Relaxed structures from a DFT study of the aqueous equilibrium [Ga(H2O)6]³⁺ + CH4N2O ⇌ [Ga(CH4N2O)(H2O)5]³⁺ + H2O; ligand, in any protonation state: urea

They can include metastable forms and fragments. Learned potentials proposed many of the starting structures.

A dissolved species (1 C, 1 Ga, 14 H, 2 N and 6 O atoms, charge +3, singlet), relaxed in B3LYP-D4 in a continuum of water:
24
pbc="F F F"
Ga 0.23 -0.405 0.712
N -0.691 0.605 -2.443
C -0.37 1.512 -1.518
N -0.316 2.808 -1.841
O -0.102 1.189 -0.305
H -0.919 0.885 -3.393
H -0.809 -0.367 -2.168
H -0.542 3.135 -2.776
H -0.047 3.483 -1.131
O -0.816 -1.638 -0.506
O 1.323 0.644 2.029
O -1.403 -0.012 1.806
O 0.629 -1.999 1.873
O 1.904 -0.816 -0.303
H 2.236 -1.73 -0.268
H 0.852 1.364 2.486
H -1.729 -1.842 -0.231
H -2.103 0.497 1.361
H 0.837 -1.821 2.808
H 2.148 1.028 1.68
H -0.395 -2.485 -0.741
H 1.929 -0.538 -1.236
H -1.834 -0.767 2.247
H -0.012 -2.731 1.858

A dissolved species (1 C, 1 Ga, 14 H, 2 N and 6 O atoms, charge +3, singlet), relaxed in B3LYP-D4 in a continuum of water:
24
pbc="F F F"
Ga -0.669 -0.436 -0.078
N 2.846 1.313 -1.38
C 1.918 1.027 -0.461
N 2.126 1.343 0.819
O 0.845 0.446 -0.859
H 3.708 1.792 -1.136
H 2.686 1.04 -2.344
H 1.381 1.202 1.496
H 2.976 1.821 1.107
O -1.863 0.941 -0.906
O -0.607 0.594 1.667
O -0.833 -1.534 -1.748
O 0.468 -1.874 0.722
O -2.278 -1.409 0.648
H -2.729 1.092 -0.486
H -2.831 -0.937 1.297
H -0.761 -2.5 -1.649
H 1.386 -1.636 0.946
H -0.703 0.079 2.489
H -1.464 1.815 -1.065
H -1.207 1.358 1.741
H -1.614 -1.364 -2.304
H -2.882 -1.814 0
H 0.104 -2.358 1.485

A dissolved species (1 C, 1 Ga, 14 H, 2 N and 6 O atoms, charge +3, singlet), relaxed in B3LYP-D4 in a continuum of water:
24
pbc="F F F"
Ga 0.541 -0.321 0.491
N -2.127 0.604 -1.457
C -1.102 1.442 -1.287
N -1.161 2.681 -1.785
O -0.04 1.103 -0.652
H -2.953 0.884 -1.978
H -2.042 -0.359 -1.141
H -0.384 3.314 -1.624
H -1.962 3.004 -2.32
O -0.685 -1.72 -0.31
O 1.79 0.972 1.385
O -0.831 0.101 1.883
O 1.241 -1.751 1.727
O 1.989 -0.75 -0.825
H 2.341 -1.658 -0.819
H 1.664 1.115 2.34
H -1.139 -2.32 0.309
H -1.66 0.514 1.582
H 1.208 -2.67 1.405
H 2.743 0.83 1.243
H -0.302 -2.275 -1.013
H 1.813 -0.516 -1.754
H -1.074 -0.612 2.501
H 2.131 -1.612 2.097

A dissolved species with 12 outer waters (1 C, 1 Ga, 38 H, 2 N and 18 O atoms, charge +3, singlet), relaxed in B3LYP-D4 in a continuum of water:
60
pbc="F F F"
Ga -0.762 0.404 -0.772
N -1.845 0.604 -4.003
C -1.364 1.708 -3.419
N -1.152 2.809 -4.155
O -1.097 1.753 -2.173
H -2.08 0.591 -4.991
H -2.071 -0.196 -3.415
H -1.388 2.848 -5.142
H -0.771 3.635 -3.705
O -2.018 -0.959 -1.575
O 0.544 1.701 -0.046
O -2.334 1.182 0.223
O -0.386 -0.827 0.788
O 0.632 -0.411 -1.936
H 1.002 -1.319 -1.754
H 0.205 2.603 0.249
H -2.865 -1.036 -1.066
H -2.143 1.643 1.092
H -0.33 -0.362 1.671
H 1.212 1.381 0.634
H -1.644 -1.89 -1.619
H 1.393 0.208 -2.12
H -3.021 0.496 0.413
H -1.018 -1.595 0.911
O 2.32 0.862 1.712
H 2.552 -0.063 1.472
H 3.161 1.377 1.788
O -1.062 -3.426 -1.48
H -0.076 -3.365 -1.497
H -1.313 -4.074 -2.156
O -2.037 -2.898 1.02
H -1.888 -3.533 1.736
H -1.756 -3.341 0.185
O 2.25 -1.826 0.976
H 1.302 -1.576 0.975
H 2.367 -2.436 1.743
O 0.041 0.476 3.088
H 0.106 -0.035 3.909
H 0.966 0.695 2.815
O 1.599 -2.844 -1.422
H 2.013 -2.636 -0.545
H 2.301 -3.181 -1.999
O 2.69 -3.537 3.085
H 2.472 -3.16 3.952
H 2.169 -4.354 3.039
O -1.755 2.401 2.509
H -1.12 1.749 2.9
H -2.454 2.545 3.164
O 4.628 2.307 1.932
H 4.599 2.944 2.664
H 4.816 2.846 1.147
O -0.401 4.003 0.775
H 0.268 4.578 1.179
H -0.917 3.629 1.527
O -3.909 -1.016 0.334
H -3.467 -1.787 0.758
H -4.862 -1.189 0.336
O 2.4 1.552 -2.253
H 3.32 1.39 -1.993
H 1.98 1.951 -1.467
